Relaxed structures from a DFT study of the asymmetric 45.0° grain boundary (4 -4 1)/(-1 -14 10) (Σ99) in fcc Ir

They can include metastable forms and reference structures, such as a clean host or a free molecule. Learned potentials proposed many of the starting structures, and made any amorphous part.

A form of the boundary (Ir290), relaxed in r2SCAN:
290
Lattice="8.1564 0 0.0007 2.7188 15.6184 0.0063 -2.312 1.0532 33.1342" pbc="T T T"
Ir 0 0 0
Ir 2.719 -0.001 0.003
Ir 4.075 9.701 0.326
Ir 6.802 9.698 0.339
Ir 9.512 9.7 0.332
Ir 5.434 3.785 0.637
Ir 2.717 3.781 0.667
Ir 8.164 3.781 0.696
Ir 4.074 13.495 0.983
Ir 6.793 13.5 1.026
Ir 9.514 13.492 1.008
Ir 2.717 7.569 1.339
Ir 5.436 7.579 1.336
Ir 8.154 7.565 1.345
Ir 1.359 1.652 1.671
Ir 4.08 1.657 1.667
Ir 6.797 1.66 1.689
Ir 2.715 11.363 1.986
Ir 5.434 11.362 2.018
Ir 8.155 11.357 2.005
Ir 4.082 5.432 2.321
Ir 6.794 5.437 2.327
Ir 1.365 5.449 2.363
Ir 2.711 15.168 2.666
Ir 5.439 15.168 2.702
Ir 8.161 15.157 2.665
Ir 4.076 9.224 2.998
Ir 6.797 9.226 3.007
Ir 9.517 9.218 2.997
Ir 5.44 3.319 3.315
Ir 2.717 3.316 3.35
Ir 8.157 3.322 3.383
Ir 4.068 13.032 3.63
Ir 6.804 13.016 3.706
Ir 9.505 13.007 3.672
Ir 2.741 7.092 4.006
Ir 5.455 7.106 3.983
Ir 8.156 7.078 4.037
Ir 1.358 1.219 4.372
Ir 4.085 1.194 4.354
Ir 6.79 1.23 4.377
Ir 2.738 10.853 4.651
Ir 5.428 10.889 4.68
Ir 8.14 10.874 4.689
Ir 1.342 4.94 5.044
Ir 4.103 4.964 4.995
Ir 6.791 4.963 5.041
Ir 2.706 14.727 5.297
Ir 8.169 14.66 5.333
Ir 5.435 14.681 5.355
Ir 1.355 8.699 5.675
Ir 6.778 8.737 5.691
Ir 4.127 8.776 5.736
Ir 5.452 2.869 5.999
Ir 2.74 2.855 6.059
Ir 8.106 2.922 6.187
Ir 4.018 12.648 6.201
Ir 6.768 12.465 6.407
Ir 9.522 12.518 6.405
Ir 2.733 6.541 6.645
Ir 5.375 6.632 6.576
Ir 8.213 6.589 6.698
Ir 1.36 0.735 7.024
Ir 4.093 0.649 7.053
Ir 6.81 0.794 7.082
Ir 2.619 10.324 7.235
Ir 8.149 10.325 7.281
Ir 1.466 4.496 7.772
Ir 4.118 4.596 7.75
Ir 8.156 14.159 7.93
Ir 2.652 14.348 7.883
Ir 5.466 14.158 8.019
Ir 5.68 8.847 8.143
Ir 4.907 11.379 8.081
Ir 1.847 8.043 8.402
Ir 5.303 2.418 8.545
Ir 2.712 2.273 8.643
Ir 6.572 6.26 8.726
Ir 7.506 3.748 9.035
Ir 2.504 12.139 9.13
Ir 0.2 1.15 9.424
Ir 7.032 10.962 9.374
Ir 3.459 9.672 9.549
Ir 7.844 8.431 9.677
Ir 4.281 7.127 9.801
Ir 7.347 15.681 9.765
Ir 0.713 5.939 9.959
Ir 3.872 14.287 10.105
Ir 5.149 4.571 10.228
Ir 8.38 13.04 10.268
Ir 1.529 3.406 10.539
Ir 4.77 11.842 10.567
Ir 1.132 10.56 10.72
Ir 6.167 2.05 10.835
Ir 5.654 9.282 10.905
Ir 2.438 0.854 10.974
Ir 2.009 7.994 11.062
Ir 9.721 15.211 11.187
Ir 6.533 6.739 11.305
Ir 2.94 5.473 11.477
Ir 6.105 13.98 11.455
Ir 7.441 4.24 11.732
Ir 2.454 12.694 11.719
Ir 7.003 11.43 11.942
Ir 3.822 2.997 11.957
Ir 0.223 1.732 12.199
Ir 3.39 10.154 12.171
Ir 7.903 8.874 12.345
Ir 4.722 0.471 12.414
Ir 4.288 7.617 12.517
Ir 0.66 6.367 12.728
Ir 3.815 14.826 12.686
Ir 8.358 13.564 12.91
Ir 5.185 5.113 12.955
Ir 1.555 3.848 13.187
Ir 4.73 12.304 13.173
Ir 6.095 2.601 13.438
Ir 1.115 11.027 13.372
Ir 5.656 9.764 13.585
Ir 2.465 1.318 13.658
Ir 2.032 8.501 13.775
Ir 9.722 15.691 13.887
Ir 6.54 7.232 14.014
Ir 6.099 14.426 14.127
Ir 2.917 5.968 14.194
Ir 7.456 4.717 14.42
Ir 2.477 13.164 14.372
Ir 3.823 3.448 14.634
Ir 7 11.897 14.604
Ir 3.39 10.629 14.819
Ir 0.212 2.19 14.883
Ir 7.908 9.359 15.018
Ir 4.744 0.934 15.109
Ir 4.287 8.101 15.213
Ir 0.654 6.837 15.424
Ir 3.827 15.283 15.36
Ir 5.187 5.577 15.643
Ir 8.359 14.021 15.58
Ir 4.737 12.767 15.845
Ir 1.56 4.32 15.868
Ir 1.118 11.497 16.021
Ir 6.099 3.057 16.098
Ir 2.468 1.791 16.337
Ir 5.649 10.236 16.265
Ir 2.021 8.974 16.454
Ir -1.155 0.533 16.567
Ir 6.545 7.71 16.68
Ir 6.098 14.893 16.797
Ir 2.917 6.449 16.869
Ir 2.467 13.627 17.036
Ir 7.448 5.187 17.113
Ir 3.829 3.917 17.289
Ir 7.006 12.364 17.266
Ir 3.379 11.107 17.491
Ir 0.207 2.663 17.554
Ir 7.912 9.847 17.71
Ir 4.739 1.402 17.774
Ir 4.28 8.584 17.921
Ir 3.822 15.75 18.025
Ir 0.658 7.326 18.116
Ir 5.176 6.055 18.315
Ir 8.354 14.495 18.251
Ir 1.566 4.788 18.53
Ir 4.743 13.236 18.5
Ir 1.11 11.967 18.714
Ir 6.089 3.521 18.762
Ir 5.649 10.716 18.94
Ir 2.467 2.258 19.007
Ir 2.026 9.453 19.12
Ir -1.156 0.994 19.247
Ir 6.535 8.183 19.359
Ir 2.91 6.92 19.549
Ir 6.101 15.366 19.476
Ir 2.472 14.083 19.696
Ir 7.451 5.658 19.762
Ir 7.011 12.836 19.947
Ir 3.837 4.38 19.961
Ir 0.208 3.12 20.224
Ir 3.381 11.572 20.179
Ir 4.751 1.859 20.448
Ir 7.906 10.317 20.406
Ir 4.278 9.067 20.617
Ir 3.844 16.214 20.72
Ir 0.663 7.81 20.788
Ir 8.344 14.952 20.935
Ir 5.176 6.53 20.963
Ir 1.563 5.255 21.192
Ir 4.744 13.688 21.177
Ir 6.112 3.991 21.414
Ir 1.126 12.444 21.402
Ir 2.461 2.704 21.679
Ir 5.626 11.212 21.657
Ir 2.033 9.946 21.829
Ir -1.155 1.474 21.947
Ir 6.557 8.69 22.072
Ir 2.912 7.402 22.229
Ir 6.128 15.83 22.16
Ir 2.399 14.634 22.299
Ir 7.434 6.125 22.414
Ir 3.796 4.842 22.566
Ir 7.037 13.278 22.595
Ir 0.186 3.645 22.866
Ir 3.417 12.113 22.906
Ir 4.694 2.398 23.029
Ir 7.853 10.745 23.175
Ir 4.285 9.557 23.333
Ir 1.219 1.003 23.369
Ir 0.723 8.253 23.457
Ir 5.107 7.012 23.585
Ir 8.366 15.534 23.71
Ir 1.534 5.722 23.76
Ir 6.062 4.545 24.004
Ir 1.061 12.936 24.099
Ir 1.994 10.425 24.408
Ir 5.854 14.412 24.491
Ir 3.263 14.267 24.589
Ir 6.719 8.642 24.732
Ir 2.886 7.837 24.991
Ir 3.1 2.526 25.115
Ir 3.659 5.306 25.053
Ir 0.41 2.525 25.204
Ir 5.915 2.336 25.251
Ir 4.448 12.089 25.384
Ir 7.1 12.188 25.362
Ir 0.417 6.359 25.853
Ir 5.947 6.36 25.899
Ir 1.756 15.891 26.052
Ir 7.207 15.95 26.11
Ir 4.473 16.035 26.08
Ir 0.353 10.096 26.436
Ir 5.833 10.143 26.489
Ir 3.191 10.052 26.558
Ir -0.956 4.166 26.729
Ir 1.798 4.219 26.727
Ir 4.548 4.036 26.933
Ir 0.46 13.763 26.947
Ir 3.114 13.815 27.135
Ir 5.826 13.829 27.075
Ir 1.788 7.947 27.443
Ir 4.439 7.909 27.398
Ir 7.211 7.986 27.459
Ir 0.397 2.024 27.801
Ir 3.131 2.004 27.779
Ir 5.86 1.958 27.837
Ir 1.775 11.722 28.093
Ir 4.463 11.72 28.139
Ir 7.224 11.745 28.09
Ir 0.426 5.811 28.445
Ir 3.138 5.795 28.454
Ir 5.828 5.832 28.483
Ir 1.776 15.454 28.757
Ir 4.481 15.491 28.78
Ir 7.208 15.465 28.762
Ir 0.41 9.606 29.097
Ir 5.825 9.592 29.128
Ir 3.111 9.579 29.151
Ir 1.762 3.668 29.428
Ir -0.939 3.677 29.462
Ir 4.498 3.652 29.504
Ir 0.409 13.363 29.751
Ir 3.126 13.365 29.819
Ir 5.849 13.368 29.784
Ir -0.951 7.466 30.137
Ir 1.769 7.458 30.127
Ir 4.49 7.46 30.136
Ir 3.127 1.516 30.431
Ir 0.405 1.527 30.469
Ir 5.855 1.516 30.468
Ir 1.772 11.248 30.807
Ir 7.201 11.236 30.771
Ir 4.484 11.253 30.813
Ir 0.411 5.328 31.129
Ir 3.132 5.322 31.116
Ir 5.851 5.321 31.148
Ir 1.77 15.024 31.445
Ir 4.486 15.028 31.466
Ir 7.207 15.032 31.463
Ir 0.412 9.119 31.789
Ir 3.13 9.106 31.798
Ir 5.849 9.116 31.795
Ir -0.948 3.192 32.126
Ir 1.773 3.185 32.108
Ir 4.492 3.189 32.151
Ir 0.402 12.903 32.438
Ir 3.133 12.899 32.497
Ir 5.849 12.904 32.467
Ir -0.946 6.984 32.802
Ir 1.765 6.987 32.795
Ir 4.492 6.983 32.808
Ir 3.128 1.067 33.125
